Relaxed structures from a DFT study of P at the Σ9 (114)[1-10] symmetric tilt grain boundary in bcc Mo

They can include metastable forms and reference structures, such as a clean host or a free molecule. Learned potentials proposed many of the starting structures, and made any amorphous part.

A periodic cell (144 Mo and 1 P atoms), relaxed in r2SCAN with the first 20 atoms held:
145
Lattice="8.9117 0 0 0 9.4523 0 0 0 27.2938" pbc="T T T"
Mo 1.114 3.699 0.082
Mo 5.57 3.699 0.082
Mo 3.342 8.425 0.082
Mo 7.798 8.425 0.082
Mo 1.114 1.07 0.304
Mo 5.57 1.07 0.304
Mo 3.342 5.796 0.304
Mo 7.798 5.796 0.304
Mo 3.342 3.192 1.466
Mo 7.798 3.192 1.466
Mo 1.114 7.918 1.466
Mo 5.57 7.918 1.466
Mo 3.342 0.528 25.355
Mo 7.798 0.528 25.355
Mo 1.114 5.255 25.355
Mo 5.57 5.255 25.355
Mo 3.342 3.078 26.033
Mo 7.798 3.078 26.033
Mo 1.114 7.804 26.033
Mo 5.57 7.804 26.033
Mo 3.342 0.623 2.081
Mo 7.797 0.623 2.081
Mo 1.113 5.349 2.078
Mo 5.569 5.349 2.078
Mo 3.342 7.381 2.847
Mo 7.797 7.382 2.848
Mo 1.113 2.655 2.853
Mo 5.571 2.656 2.851
Mo 1.114 0.054 3.545
Mo 5.569 0.055 3.545
Mo 3.341 4.782 3.545
Mo 7.797 4.782 3.547
Mo 3.34 2.122 4.332
Mo 7.798 2.122 4.334
Mo 1.111 6.848 4.335
Mo 5.569 6.848 4.332
Mo 1.113 4.245 5.029
Mo 5.569 4.245 5.029
Mo 3.34 8.97 5.031
Mo 7.796 8.971 5.034
Mo 1.113 1.611 5.798
Mo 5.568 1.611 5.793
Mo 3.339 6.339 5.787
Mo 7.796 6.34 5.789
Mo 3.339 3.723 6.501
Mo 7.797 3.721 6.504
Mo 1.109 8.446 6.506
Mo 5.568 8.447 6.505
Mo 3.336 1.074 7.287
Mo 7.799 1.076 7.296
Mo 1.105 5.804 7.296
Mo 5.569 5.804 7.289
Mo 1.11 3.191 7.993
Mo 5.567 3.186 7.986
Mo 3.332 7.914 7.996
Mo 7.796 7.916 8.005
Mo 5.574 0.552 8.746
Mo 3.334 5.293 8.73
Mo 7.795 5.293 8.738
Mo 1.105 0.557 8.768
Mo 3.339 2.653 9.445
Mo 7.791 2.675 9.464
Mo 1.109 7.402 9.474
Mo 5.563 7.397 9.472
Mo 5.557 4.755 10.233
Mo 3.343 9.43 10.211
Mo 7.806 0.007 10.251
Mo 1.094 4.754 10.254
Mo 5.592 2.126 10.934
Mo 1.111 2.137 10.951
Mo 3.318 6.879 10.973
Mo 7.784 6.882 10.971
Mo 3.363 4.183 11.559
Mo 7.733 4.213 11.642
Mo 5.579 8.876 11.678
Mo 1.114 8.921 11.755
Mo 3.438 1.481 12.293
Mo 7.805 1.61 12.354
Mo 1.079 6.389 12.369
Mo 5.493 6.356 12.369
Mo 5.634 0.979 13.727
Mo 1.182 1.132 13.73
P 2.773 3.264 13.737
Mo 0.414 3.746 13.745
Mo 3.261 5.683 13.747
Mo 7.718 5.847 13.733
Mo 5.672 3.611 13.906
Mo 3.346 8.356 13.906
Mo 7.843 8.443 13.938
Mo 7.816 1.554 15.131
Mo 1.084 6.312 15.144
Mo 5.51 6.297 15.124
Mo 3.438 1.465 15.19
Mo 1.128 8.854 15.71
Mo 7.741 4.157 15.832
Mo 5.579 8.822 15.783
Mo 3.368 4.141 15.927
Mo 1.119 2.082 16.533
Mo 3.326 6.806 16.536
Mo 7.792 6.811 16.532
Mo 5.597 2.062 16.553
Mo 7.811 9.393 17.23
Mo 1.099 4.681 17.25
Mo 5.566 4.683 17.256
Mo 3.349 9.368 17.257
Mo 7.797 2.595 18.034
Mo 1.116 7.327 18.026
Mo 5.571 7.324 18.024
Mo 3.346 2.58 18.05
Mo 1.113 0.478 18.71
Mo 5.578 0.471 18.732
Mo 3.341 5.215 18.765
Mo 7.801 5.214 18.755
Mo 1.116 3.106 19.493
Mo 5.574 3.101 19.497
Mo 3.337 7.832 19.494
Mo 7.802 7.833 19.485
Mo 3.342 0.991 20.204
Mo 7.804 0.993 20.198
Mo 1.11 5.72 20.203
Mo 5.574 5.72 20.204
Mo 3.342 3.635 20.998
Mo 7.801 3.634 20.997
Mo 1.115 8.362 20.991
Mo 5.573 8.363 20.991
Mo 1.116 1.518 21.693
Mo 5.571 1.519 21.698
Mo 3.344 6.252 21.706
Mo 7.799 6.251 21.703
Mo 1.116 4.145 22.449
Mo 5.572 4.145 22.449
Mo 3.343 8.871 22.447
Mo 7.799 8.871 22.444
Mo 3.342 2.023 23.164
Mo 7.799 2.023 23.162
Mo 5.571 6.75 23.162
Mo 1.114 6.75 23.161
Mo 7.799 4.683 23.949
Mo 1.116 9.409 23.95
Mo 5.57 9.408 23.949
Mo 3.343 4.683 23.951
Mo 1.115 2.557 24.656
Mo 5.571 2.557 24.658
Mo 3.343 7.283 24.663
Mo 7.799 7.285 24.661

A periodic cell (144 Mo and 1 P atoms), relaxed in r2SCAN with the first 20 atoms held:
145
Lattice="8.9117 0 0 0 9.4523 0 0 0 27.2938" pbc="T T T"
Mo 1.114 3.699 0.082
Mo 5.57 3.699 0.082
Mo 3.342 8.425 0.082
Mo 7.798 8.425 0.082
Mo 1.114 1.07 0.304
Mo 5.57 1.07 0.304
Mo 3.342 5.796 0.304
Mo 7.798 5.796 0.304
Mo 3.342 3.192 1.466
Mo 7.798 3.192 1.466
Mo 1.114 7.918 1.466
Mo 5.57 7.918 1.466
Mo 3.342 0.528 25.355
Mo 7.798 0.528 25.355
Mo 1.114 5.255 25.355
Mo 5.57 5.255 25.355
Mo 3.342 3.078 26.033
Mo 7.798 3.078 26.033
Mo 1.114 7.804 26.033
Mo 5.57 7.804 26.033
Mo 3.343 0.635 2.077
Mo 7.798 0.635 2.078
Mo 1.114 5.359 2.077
Mo 5.571 5.359 2.078
Mo 3.343 7.4 2.846
Mo 7.799 7.4 2.85
Mo 1.115 2.674 2.855
Mo 5.572 2.675 2.855
Mo 1.115 0.079 3.545
Mo 5.571 0.079 3.545
Mo 3.343 4.805 3.548
Mo 7.799 4.802 3.549
Mo 3.342 2.152 4.333
Mo 7.798 2.15 4.34
Mo 1.112 6.878 4.333
Mo 5.573 6.878 4.332
Mo 1.114 4.278 5.034
Mo 5.571 4.277 5.035
Mo 3.342 9.011 5.03
Mo 7.798 9.009 5.036
Mo 1.111 1.657 5.8
Mo 5.572 1.657 5.799
Mo 3.343 6.382 5.775
Mo 7.797 6.38 5.795
Mo 3.341 3.763 6.514
Mo 7.798 3.763 6.525
Mo 1.11 8.5 6.507
Mo 5.573 8.501 6.507
Mo 3.341 1.134 7.279
Mo 7.798 1.137 7.316
Mo 1.107 5.861 7.288
Mo 5.574 5.861 7.288
Mo 1.114 3.244 8.008
Mo 5.568 3.244 8.008
Mo 3.34 7.972 7.97
Mo 7.797 7.973 8.005
Mo 3.341 5.386 8.695
Mo 1.096 0.637 8.763
Mo 5.584 0.637 8.761
Mo 7.797 5.343 8.758
Mo 3.341 2.736 9.481
Mo 7.796 2.734 9.518
Mo 1.103 7.471 9.46
Mo 5.579 7.471 9.46
Mo 3.341 0.079 10.141
Mo 1.073 4.838 10.229
Mo 5.609 4.838 10.227
Mo 7.797 0.094 10.273
Mo 1.157 2.235 11.028
Mo 5.526 2.236 11.029
Mo 7.797 6.946 10.986
Mo 3.341 7.003 10.959
Mo 3.344 4.447 11.45
Mo 7.797 4.236 11.713
Mo 1.088 8.945 11.668
Mo 5.593 8.945 11.666
Mo 7.797 1.666 12.413
Mo 1.106 6.407 12.378
Mo 5.576 6.408 12.378
P 3.34 0.496 12.492
Mo 3.336 2.805 13.158
Mo 1.134 1.014 13.722
Mo 5.546 1.012 13.72
Mo 3.34 5.662 13.725
Mo 7.794 5.786 13.728
Mo 7.795 8.387 14.019
Mo 0.958 3.634 14.068
Mo 5.715 3.632 14.072
Mo 3.337 8.218 14.212
Mo 7.794 1.48 15.143
Mo 1.108 6.207 15.131
Mo 5.567 6.207 15.13
Mo 3.34 1.405 15.204
Mo 3.338 4.064 15.815
Mo 7.794 4.073 15.797
Mo 1.096 8.777 15.766
Mo 5.581 8.777 15.766
Mo 7.795 6.746 16.54
Mo 1.105 2.007 16.553
Mo 5.573 2.008 16.554
Mo 3.338 6.713 16.555
Mo 1.1 4.613 17.241
Mo 5.578 4.612 17.242
Mo 7.795 9.342 17.246
Mo 3.34 9.321 17.275
Mo 3.34 2.535 18.028
Mo 7.796 2.541 18.029
Mo 1.11 7.261 18.03
Mo 5.57 7.261 18.03
Mo 1.109 0.42 18.73
Mo 5.571 0.42 18.73
Mo 3.34 5.15 18.744
Mo 7.796 5.154 18.743
Mo 1.113 3.053 19.496
Mo 5.568 3.054 19.496
Mo 3.341 7.783 19.494
Mo 7.796 7.784 19.492
Mo 3.341 0.951 20.213
Mo 7.797 0.952 20.209
Mo 1.112 5.676 20.203
Mo 5.569 5.676 20.203
Mo 3.341 3.599 20.992
Mo 7.797 3.6 20.993
Mo 1.113 8.324 20.992
Mo 5.57 8.324 20.993
Mo 1.113 1.489 21.697
Mo 5.57 1.49 21.696
Mo 3.341 6.215 21.704
Mo 7.797 6.219 21.702
Mo 1.113 4.119 22.45
Mo 5.571 4.119 22.449
Mo 3.342 8.844 22.449
Mo 7.798 8.846 22.448
Mo 3.341 2.004 23.164
Mo 7.798 2.004 23.164
Mo 1.113 6.73 23.161
Mo 5.57 6.73 23.161
Mo 3.342 4.668 23.945
Mo 7.799 4.667 23.947
Mo 1.115 9.392 23.947
Mo 5.57 9.393 23.947
Mo 1.115 2.545 24.658
Mo 5.571 2.546 24.657
Mo 3.343 7.271 24.662
Mo 7.798 7.272 24.661

A periodic cell (144 Mo and 1 P atoms), relaxed in r2SCAN with the first 20 atoms held:
145
Lattice="8.9117 0 0 0 9.4523 0 0 0 27.2938" pbc="T T T"
Mo 1.114 3.699 0.082
Mo 5.57 3.699 0.082
Mo 3.342 8.425 0.082
Mo 7.798 8.425 0.082
Mo 1.114 1.07 0.304
Mo 5.57 1.07 0.304
Mo 3.342 5.796 0.304
Mo 7.798 5.796 0.304
Mo 3.342 3.192 1.466
Mo 7.798 3.192 1.466
Mo 1.114 7.918 1.466
Mo 5.57 7.918 1.466
Mo 3.342 0.528 25.355
Mo 7.798 0.528 25.355
Mo 1.114 5.255 25.355
Mo 5.57 5.255 25.355
Mo 3.342 3.078 26.033
Mo 7.798 3.078 26.033
Mo 1.114 7.804 26.033
Mo 5.57 7.804 26.033
Mo 3.344 0.63 2.077
Mo 7.799 0.629 2.077
Mo 1.115 5.358 2.071
Mo 5.571 5.358 2.072
Mo 1.117 2.667 2.848
Mo 5.573 2.667 2.849
Mo 3.345 7.394 2.853
Mo 7.799 7.395 2.854
Mo 1.117 0.073 3.545
Mo 5.573 0.071 3.545
Mo 3.345 4.797 3.542
Mo 7.8 4.797 3.542
Mo 3.346 2.142 4.334
Mo 7.8 2.142 4.333
Mo 1.117 6.872 4.325
Mo 5.572 6.87 4.328
Mo 1.117 4.272 5.021
Mo 5.573 4.272 5.026
Mo 3.347 8.996 5.032
Mo 7.8 8.996 5.032
Mo 1.117 1.642 5.786
Mo 5.574 1.642 5.792
Mo 3.347 6.37 5.793
Mo 7.799 6.37 5.795
Mo 3.347 3.756 6.5
Mo 7.8 3.756 6.5
Mo 1.118 8.485 6.503
Mo 5.573 8.481 6.508
Mo 3.346 1.11 7.294
Mo 7.801 1.11 7.294
Mo 5.574 5.847 7.281
Mo 1.117 5.858 7.263
Mo 1.117 3.236 7.973
Mo 5.573 3.227 7.985
Mo 3.347 7.956 8.002
Mo 7.799 7.956 8.003
Mo 1.117 0.594 8.75
Mo 3.356 5.338 8.744
Mo 7.791 5.337 8.744
Mo 5.573 0.603 8.755
Mo 3.349 2.723 9.453
Mo 7.798 2.722 9.453
Mo 1.118 7.457 9.465
Mo 5.574 7.459 9.478
Mo 1.119 4.845 10.149
Mo 5.574 4.812 10.233
Mo 3.346 0.069 10.268
Mo 7.802 0.069 10.27
Mo 1.118 2.158 10.879
Mo 5.575 2.187 10.956
Mo 3.339 6.945 10.969
Mo 7.811 6.943 10.97
Mo 3.396 4.248 11.638
Mo 7.756 4.248 11.639
Mo 5.574 8.952 11.685
Mo 1.118 9 11.762
Mo 3.361 1.662 12.357
Mo 7.789 1.663 12.357
Mo 5.576 6.404 12.37
Mo 1.12 6.484 12.366
Mo 1.129 3.864 12.878
Mo 5.575 1.038 13.716
Mo 3.386 5.774 13.726
Mo 7.764 5.767 13.728
Mo 1.115 1.196 13.756
Mo 5.569 3.644 13.839
Mo 3.298 8.383 13.916
Mo 7.84 8.378 13.906
Mo 3.37 1.522 15.142
Mo 7.771 1.524 15.145
P 1.099 3.5 15.089
Mo 1.114 6.163 15.125
Mo 5.57 6.286 15.113
Mo 1.112 8.778 15.675
Mo 3.381 4.094 15.817
Mo 7.745 4.098 15.825
Mo 5.569 8.826 15.751
Mo 5.568 2.022 16.541
Mo 3.337 6.766 16.519
Mo 7.8 6.766 16.52
Mo 1.113 1.89 16.726
Mo 5.565 4.643 17.23
Mo 3.345 9.343 17.218
Mo 7.791 9.342 17.218
Mo 1.112 4.654 17.348
Mo 1.113 7.278 18.016
Mo 5.569 7.292 18.012
Mo 3.367 2.556 18.069
Mo 7.77 2.556 18.072
Mo 5.568 0.431 18.726
Mo 1.112 0.38 18.776
Mo 3.351 5.171 18.753
Mo 7.786 5.172 18.755
Mo 1.113 3.058 19.531
Mo 5.569 3.068 19.5
Mo 3.347 7.787 19.486
Mo 7.79 7.786 19.487
Mo 3.348 0.949 20.211
Mo 7.79 0.949 20.212
Mo 1.114 5.694 20.218
Mo 5.569 5.686 20.201
Mo 3.343 3.609 21.006
Mo 7.796 3.609 21.006
Mo 1.113 8.326 20.999
Mo 5.569 8.329 20.99
Mo 1.114 1.49 21.709
Mo 5.57 1.493 21.7
Mo 3.342 6.223 21.704
Mo 7.796 6.223 21.705
Mo 3.343 8.847 22.449
Mo 7.796 8.847 22.449
Mo 1.114 4.123 22.458
Mo 5.57 4.124 22.453
Mo 3.342 2.004 23.165
Mo 7.797 2.004 23.166
Mo 1.114 6.733 23.166
Mo 5.57 6.734 23.162
Mo 5.571 9.396 23.949
Mo 3.344 4.671 23.954
Mo 7.797 4.671 23.953
Mo 1.115 9.395 23.951
Mo 1.115 2.547 24.663
Mo 5.571 2.546 24.661
Mo 3.345 7.275 24.662
Mo 7.797 7.275 24.662

A periodic cell (144 Mo and 1 P atoms), relaxed in r2SCAN with the first 20 atoms held:
145
Lattice="8.9117 0 0 0 9.4523 0 0 0 27.2938" pbc="T T T"
Mo 1.114 3.699 0.082
Mo 5.57 3.699 0.082
Mo 3.342 8.425 0.082
Mo 7.798 8.425 0.082
Mo 1.114 1.07 0.304
Mo 5.57 1.07 0.304
Mo 3.342 5.796 0.304
Mo 7.798 5.796 0.304
Mo 3.342 3.192 1.466
Mo 7.798 3.192 1.466
Mo 1.114 7.918 1.466
Mo 5.57 7.918 1.466
Mo 3.342 0.528 25.355
Mo 7.798 0.528 25.355
Mo 1.114 5.255 25.355
Mo 5.57 5.255 25.355
Mo 3.342 3.078 26.033
Mo 7.798 3.078 26.033
Mo 1.114 7.804 26.033
Mo 5.57 7.804 26.033
Mo 3.344 0.619 2.078
Mo 7.798 0.619 2.078
Mo 1.115 5.347 2.072
Mo 5.571 5.346 2.073
Mo 1.115 2.646 2.841
Mo 5.572 2.647 2.846
Mo 3.345 7.375 2.846
Mo 7.798 7.375 2.846
Mo 1.116 0.046 3.541
Mo 5.572 0.046 3.543
Mo 3.346 4.774 3.539
Mo 7.799 4.773 3.539
Mo 3.345 2.108 4.327
Mo 7.798 2.108 4.327
Mo 1.116 6.836 4.326
Mo 5.571 6.836 4.328
Mo 1.116 4.232 5.015
Mo 5.572 4.233 5.021
Mo 3.346 8.956 5.028
Mo 7.798 8.956 5.028
Mo 1.116 1.594 5.778
Mo 5.572 1.596 5.788
Mo 3.345 6.323 5.786
Mo 7.799 6.323 5.786
Mo 3.344 3.708 6.49
Mo 7.8 3.707 6.491
Mo 1.115 8.424 6.494
Mo 5.572 8.427 6.504
Mo 3.35 1.046 7.281
Mo 7.792 1.047 7.28
Mo 1.116 5.794 7.272
Mo 5.572 5.786 7.287
Mo 1.116 3.161 7.951
Mo 5.571 3.17 7.983
Mo 3.35 7.886 8.001
Mo 7.792 7.886 8.001
Mo 1.115 0.483 8.698
Mo 3.356 5.272 8.733
Mo 7.787 5.271 8.733
Mo 5.571 0.531 8.752
Mo 3.371 2.653 9.422
Mo 7.773 2.652 9.423
Mo 1.116 7.378 9.473
Mo 5.571 7.388 9.479
Mo 1.116 4.756 10.139
Mo 5.573 4.745 10.249
Mo 3.351 9.432 10.267
Mo 7.792 9.432 10.266
Mo 1.116 1.965 10.759
Mo 5.572 2.114 10.959
Mo 3.341 6.865 10.985
Mo 7.803 6.865 10.986
Mo 3.397 4.177 11.645
Mo 7.752 4.176 11.649
Mo 5.571 8.907 11.703
Mo 1.116 8.871 11.76
Mo 3.369 1.612 12.351
Mo 7.775 1.611 12.352
P 1.122 3.616 12.366
Mo 1.117 6.272 12.373
Mo 5.572 6.36 12.376
Mo 5.571 1.039 13.736
Mo 1.116 1.162 13.692
Mo 3.368 5.758 13.75
Mo 7.774 5.764 13.751
Mo 5.566 3.657 13.955
Mo 3.306 8.385 13.962
Mo 7.828 8.386 13.969
Mo 1.107 3.764 14.598
Mo 3.35 1.572 15.14
Mo 7.786 1.57 15.14
Mo 5.567 6.304 15.12
Mo 1.112 6.365 15.16
Mo 1.112 8.896 15.7
Mo 3.381 4.161 15.839
Mo 7.752 4.161 15.839
Mo 5.567 8.864 15.761
Mo 5.568 2.088 16.541
Mo 3.335 6.838 16.542
Mo 7.801 6.838 16.543
Mo 1.112 2.07 16.61
Mo 3.339 9.424 17.221
Mo 7.797 9.423 17.221
Mo 5.568 4.705 17.259
Mo 1.112 4.736 17.356
Mo 3.346 2.618 18.047
Mo 7.792 2.618 18.047
Mo 1.113 7.353 18.041
Mo 5.569 7.354 18.018
Mo 1.113 0.485 18.731
Mo 5.568 0.493 18.724
Mo 3.35 5.231 18.75
Mo 7.787 5.231 18.75
Mo 1.114 3.124 19.514
Mo 5.569 3.118 19.501
Mo 3.345 7.849 19.491
Mo 7.793 7.85 19.491
Mo 3.343 1.005 20.203
Mo 7.795 1.005 20.204
Mo 5.569 5.74 20.214
Mo 1.113 5.751 20.237
Mo 3.343 3.651 21.001
Mo 7.797 3.651 21.001
Mo 1.114 8.382 20.996
Mo 5.57 8.377 20.99
Mo 1.113 1.532 21.704
Mo 5.569 1.532 21.699
Mo 3.344 6.264 21.703
Mo 7.795 6.264 21.702
Mo 3.342 8.882 22.447
Mo 7.797 8.882 22.446
Mo 1.114 4.156 22.456
Mo 5.57 4.156 22.451
Mo 3.342 2.031 23.164
Mo 7.797 2.03 23.164
Mo 1.114 6.761 23.173
Mo 5.569 6.76 23.167
Mo 1.115 9.417 23.95
Mo 5.571 9.416 23.948
Mo 3.343 4.689 23.953
Mo 7.798 4.689 23.953
Mo 1.115 2.562 24.661
Mo 5.57 2.56 24.66
Mo 3.344 7.289 24.658
Mo 7.798 7.29 24.658

A periodic cell (143 Mo and 1 P atoms), relaxed in r2SCAN with the first 20 atoms held:
144
Lattice="8.9117 0 0 0 9.4523 0 0 0 27.2938" pbc="T T T"
Mo 1.114 3.699 0.082
Mo 5.57 3.699 0.082
Mo 3.342 8.425 0.082
Mo 7.798 8.425 0.082
Mo 1.114 1.07 0.304
Mo 5.57 1.07 0.304
Mo 3.342 5.796 0.304
Mo 7.798 5.796 0.304
Mo 3.342 3.192 1.466
Mo 7.798 3.192 1.466
Mo 1.114 7.918 1.466
Mo 5.57 7.918 1.466
Mo 3.342 0.528 25.355
Mo 7.798 0.528 25.355
Mo 1.114 5.255 25.355
Mo 5.57 5.255 25.355
Mo 3.342 3.078 26.033
Mo 7.798 3.078 26.033
Mo 1.114 7.804 26.033
Mo 5.57 7.804 26.033
Mo 3.342 0.62 2.096
Mo 7.798 0.62 2.096
Mo 1.113 5.346 2.093
Mo 5.571 5.345 2.094
Mo 1.115 2.653 2.869
Mo 5.569 2.654 2.869
Mo 3.343 7.378 2.863
Mo 7.798 7.38 2.865
Mo 1.116 0.051 3.566
Mo 5.57 0.051 3.566
Mo 3.342 4.774 3.571
Mo 7.798 4.776 3.566
Mo 3.342 2.118 4.359
Mo 7.797 2.116 4.359
Mo 1.114 6.841 4.358
Mo 5.569 6.841 4.357
Mo 1.115 4.235 5.059
Mo 5.568 4.235 5.06
Mo 3.342 8.962 5.063
Mo 7.797 8.964 5.06
Mo 1.113 1.603 5.828
Mo 5.569 1.603 5.828
Mo 3.341 6.325 5.826
Mo 7.797 6.33 5.824
Mo 7.797 3.71 6.545
Mo 1.114 8.437 6.541
Mo 5.567 8.437 6.541
Mo 3.341 3.703 6.56
Mo 3.34 1.06 7.328
Mo 7.796 1.067 7.337
Mo 1.113 5.79 7.34
Mo 5.567 5.79 7.339
Mo 1.111 3.177 8.041
Mo 5.568 3.177 8.041
Mo 3.34 7.885 8.034
Mo 7.795 7.904 8.039
Mo 1.107 0.541 8.794
Mo 5.571 0.542 8.793
Mo 3.339 5.269 8.807
Mo 7.795 5.277 8.796
Mo 3.34 2.648 9.54
Mo 7.795 2.672 9.506
Mo 1.115 7.391 9.511
Mo 5.565 7.39 9.51
Mo 7.795 0.015 10.31
Mo 1.119 4.724 10.312
Mo 5.559 4.724 10.312
Mo 3.341 9.434 10.279
Mo 1.133 2.121 11.013
Mo 5.547 2.122 11.014
Mo 3.34 6.824 11.014
Mo 7.796 6.892 11.001
Mo 7.795 4.175 11.714
Mo 3.34 4.053 11.767
Mo 1.132 8.885 11.755
Mo 5.547 8.884 11.755
P 3.339 1.432 12.287
Mo 7.796 1.63 12.384
Mo 1.105 6.322 12.379
Mo 5.576 6.321 12.379
Mo 1.169 1.149 13.672
Mo 5.51 1.149 13.672
Mo 3.341 5.721 13.72
Mo 7.796 5.807 13.712
Mo 3.335 8.385 13.805
Mo 7.793 8.486 13.901
Mo 1.025 3.766 14.081
Mo 5.65 3.766 14.082
Mo 3.339 1.654 14.978
Mo 7.794 1.593 15.089
Mo 1.123 6.338 15.102
Mo 5.555 6.338 15.102
Mo 3.338 4.171 15.749
Mo 7.794 4.177 15.742
Mo 1.115 8.915 15.657
Mo 5.561 8.916 15.658
Mo 1.115 2.124 16.487
Mo 5.562 2.125 16.488
Mo 3.339 6.862 16.487
Mo 7.794 6.866 16.482
Mo 3.339 -0.001 17.133
Mo 1.11 4.729 17.215
Mo 5.567 4.729 17.215
Mo 7.794 9.446 17.17
Mo 3.339 2.635 17.954
Mo 7.795 2.639 17.978
Mo 1.117 7.381 17.982
Mo 5.562 7.381 17.982
Mo 1.115 0.515 18.667
Mo 5.562 0.516 18.667
Mo 3.339 5.246 18.691
Mo 7.795 5.247 18.689
Mo 3.34 7.868 19.444
Mo 7.796 7.871 19.442
Mo 1.115 3.14 19.453
Mo 5.564 3.141 19.453
Mo 3.34 1.021 20.15
Mo 7.796 1.024 20.157
Mo 1.111 5.758 20.173
Mo 5.568 5.758 20.173
Mo 3.341 3.661 20.951
Mo 7.797 3.663 20.957
Mo 1.113 8.392 20.958
Mo 5.569 8.392 20.959
Mo 1.114 1.544 21.662
Mo 5.568 1.544 21.662
Mo 3.341 6.272 21.667
Mo 7.797 6.273 21.668
Mo 1.113 4.166 22.423
Mo 5.57 4.166 22.423
Mo 3.342 8.893 22.418
Mo 7.797 8.893 22.418
Mo 3.341 2.038 23.138
Mo 7.797 2.038 23.14
Mo 1.113 6.768 23.144
Mo 5.57 6.767 23.144
Mo 3.342 4.692 23.93
Mo 7.798 4.693 23.931
Mo 1.115 9.421 23.931
Mo 5.569 9.421 23.932
Mo 1.115 2.566 24.642
Mo 5.57 2.566 24.641
Mo 3.342 7.292 24.641
Mo 7.798 7.293 24.641

A periodic cell (143 Mo and 1 P atoms), relaxed in r2SCAN with the first 20 atoms held:
144
Lattice="8.9117 0 0 0 9.4523 0 0 0 27.2938" pbc="T T T"
Mo 1.114 3.699 0.082
Mo 5.57 3.699 0.082
Mo 3.342 8.425 0.082
Mo 7.798 8.425 0.082
Mo 1.114 1.07 0.304
Mo 5.57 1.07 0.304
Mo 3.342 5.796 0.304
Mo 7.798 5.796 0.304
Mo 3.342 3.192 1.466
Mo 7.798 3.192 1.466
Mo 1.114 7.918 1.466
Mo 5.57 7.918 1.466
Mo 3.342 0.528 25.355
Mo 7.798 0.528 25.355
Mo 1.114 5.255 25.355
Mo 5.57 5.255 25.355
Mo 3.342 3.078 26.033
Mo 7.798 3.078 26.033
Mo 1.114 7.804 26.033
Mo 5.57 7.804 26.033
Mo 3.343 0.623 2.087
Mo 7.799 0.623 2.087
Mo 1.114 5.349 2.086
Mo 5.57 5.349 2.088
Mo 1.116 2.657 2.862
Mo 5.572 2.656 2.86
Mo 3.343 7.384 2.859
Mo 7.799 7.384 2.86
Mo 1.116 0.056 3.558
Mo 5.572 0.055 3.558
Mo 3.344 4.783 3.554
Mo 7.8 4.783 3.554
Mo 3.343 2.122 4.348
Mo 7.8 2.123 4.348
Mo 5.572 6.849 4.348
Mo 1.116 6.852 4.349
Mo 1.116 4.249 5.044
Mo 5.571 4.246 5.046
Mo 3.345 8.973 5.047
Mo 7.8 8.973 5.048
Mo 1.116 1.609 5.816
Mo 5.572 1.612 5.811
Mo 3.346 6.343 5.81
Mo 7.798 6.343 5.81
Mo 3.344 3.724 6.519
Mo 7.8 3.725 6.518
Mo 1.116 8.449 6.53
Mo 5.572 8.45 6.529
Mo 3.343 1.076 7.32
Mo 7.8 1.077 7.32
Mo 1.116 5.808 7.31
Mo 5.572 5.806 7.32
Mo 1.116 3.193 8.009
Mo 5.571 3.19 8.018
Mo 3.338 7.918 8.023
Mo 7.805 7.918 8.024
Mo 1.116 0.561 8.807
Mo 5.571 0.554 8.776
Mo 3.34 5.294 8.767
Mo 7.804 5.295 8.768
Mo 3.35 2.683 9.479
Mo 7.794 2.683 9.479
Mo 1.117 7.407 9.509
Mo 5.572 7.405 9.503
Mo 3.334 0.012 10.297
Mo 7.81 0.011 10.298
Mo 1.117 4.748 10.25
Mo 5.572 4.742 10.296
Mo 5.573 2.124 10.968
Mo 1.116 2.155 10.958
Mo 3.336 6.872 10.983
Mo 7.81 6.872 10.985
Mo 3.378 4.179 11.672
Mo 7.77 4.179 11.672
Mo 5.573 8.891 11.71
Mo 1.117 8.918 11.833
Mo 3.374 1.608 12.349
Mo 7.773 1.606 12.347
Mo 1.119 6.342 12.376
Mo 5.574 6.349 12.396
Mo 5.575 1.006 13.733
Mo 1.117 1.283 13.746
Mo 3.35 5.722 13.729
Mo 7.8 5.718 13.729
Mo 5.568 3.612 13.805
Mo 3.291 8.386 13.78
Mo 7.849 8.382 13.783
P 1.105 3.693 14.571
Mo 3.386 1.575 15.116
Mo 7.759 1.578 15.116
Mo 1.117 6.265 15.117
Mo 5.572 6.296 15.093
Mo 1.115 8.886 15.618
Mo 3.369 4.132 15.806
Mo 7.767 4.134 15.812
Mo 5.571 8.85 15.752
Mo 5.57 2.079 16.524
Mo 3.336 6.825 16.501
Mo 7.806 6.825 16.502
Mo 1.115 2.067 16.572
Mo 1.115 4.676 17.242
Mo 5.568 4.692 17.215
Mo 3.333 9.402 17.183
Mo 7.808 9.403 17.182
Mo 3.358 2.606 18.022
Mo 7.783 2.605 18.024
Mo 1.115 7.339 17.986
Mo 5.571 7.342 17.991
Mo 1.114 0.471 18.701
Mo 5.57 0.477 18.708
Mo 3.346 5.217 18.724
Mo 7.794 5.218 18.725
Mo 1.114 3.105 19.488
Mo 5.57 3.108 19.479
Mo 3.339 7.835 19.459
Mo 7.801 7.835 19.459
Mo 3.342 0.989 20.178
Mo 7.798 0.989 20.178
Mo 1.115 5.726 20.174
Mo 5.57 5.727 20.178
Mo 3.343 3.64 20.979
Mo 7.799 3.64 20.979
Mo 1.115 8.361 20.973
Mo 5.571 8.363 20.971
Mo 1.114 1.522 21.68
Mo 5.571 1.523 21.681
Mo 3.342 6.253 21.685
Mo 7.799 6.253 21.685
Mo 1.115 4.149 22.438
Mo 5.57 4.149 22.438
Mo 3.343 8.873 22.431
Mo 7.799 8.873 22.431
Mo 1.114 6.752 23.147
Mo 5.57 6.752 23.15
Mo 3.342 2.024 23.15
Mo 7.798 2.024 23.15
Mo 3.343 4.685 23.942
Mo 7.798 4.685 23.942
Mo 1.115 9.41 23.941
Mo 5.571 9.41 23.94
Mo 1.115 2.559 24.65
Mo 5.57 2.558 24.65
Mo 3.344 7.286 24.652
Mo 7.798 7.286 24.651
